Relaxed structures: Y3NiIn5

The outermost plane of In on both faces of a (10-10) film of Y3NiIn5 was replaced by Ga, Cd or Tl. The film has 18 atoms in its cell. They relaxed, at the in-plane lattice that an earlier step gave it.

A (10-10) film of Y3NiIn5, about 13 Å thick (on the ordered crystal's own axes), relaxed in PBEsol:
18
Lattice="7.3675 0 0 0 4.3519 0 0 0 24.3919" pbc="T T F"
In 0.045 2.176 6.597
Y 2.356 0 6.723
In 4.551 2.176 7.472
Y 6.565 0 8.934
In 1.891 2.176 9.019
Ni 3.683 0 9.098
In 4.528 2.176 10.492
In 7.336 2.176 11.139
Y 2.199 0 11.541
Y 5.882 0 12.85
In 3.652 2.176 13.253
In 0.844 2.176 13.9
Ni -0.001 0 15.294
In 5.575 2.176 15.373
Y 2.881 0 15.457
In 0.867 2.176 16.92
Y 6.04 0 17.669
In 3.729 2.176 17.794

A (10-10) film of Y3NiIn5, about 13 Å thick (on the ordered crystal's own axes), with Ga for the outermost In, relaxed in PBEsol:
18
Lattice="7.3675 0 0 0 4.3519 0 0 0 24.1969" pbc="T T F"
Y 2.227 0 6.652
Ga 0.097 2.176 6.771
In 4.567 2.176 7.343
Y 6.575 0 8.812
Ni 3.685 0 8.979
In 1.906 2.176 8.95
In 4.539 2.176 10.383
In 7.345 2.176 11.048
Y 2.212 0 11.439
Y 5.896 0 12.758
In 3.661 2.176 13.149
In 0.856 2.176 13.814
Ni 0.001 0 15.218
In 5.59 2.176 15.247
Y 2.892 0 15.385
In 0.883 2.176 16.854
Ga 3.781 2.176 17.426
Y 5.911 0 17.545

A (10-10) film of Y3NiIn5, about 13 Å thick (on the ordered crystal's own axes), with Cd for the outermost In, relaxed in PBEsol:
18
Lattice="7.3675 0 0 0 4.3519 0 0 0 24.1969" pbc="T T F"
Cd 7.345 2.176 6.617
Y 2.396 0 6.656
In 4.552 2.176 7.377
Y 6.543 0 8.835
In 1.921 2.176 8.929
Ni 3.677 0 9.013
In 4.535 2.176 10.407
In 7.346 2.176 11.022
Y 2.206 0 11.453
Y 5.889 0 12.744
In 3.662 2.176 13.175
In 0.851 2.176 13.79
Ni 7.361 0 15.184
In 5.604 2.176 15.268
Y 2.86 0 15.362
In 0.868 2.176 16.82
Y 6.08 0 17.541
Cd 3.661 2.176 17.58

A (10-10) film of Y3NiIn5, about 13 Å thick (on the ordered crystal's own axes), with Tl for the outermost In, relaxed in PBEsol:
18
Lattice="7.3675 0 0 0 4.3519 0 0 0 24.1969" pbc="T T F"
Tl 0.053 2.176 6.416
Y 2.361 0 6.641
In 4.543 2.176 7.378
Y 6.562 0 8.835
In 1.891 2.176 8.929
Ni 3.685 0 9.001
In 4.527 2.176 10.396
In 7.333 2.176 11.04
Y 2.197 0 11.447
Y 5.881 0 12.75
In 3.649 2.176 13.157
In 0.844 2.176 13.801
Ni 0.002 0 15.196
In 5.575 2.176 15.268
Y 2.879 0 15.362
In 0.86 2.176 16.818
Y 6.045 0 17.556
Tl 3.737 2.176 17.781
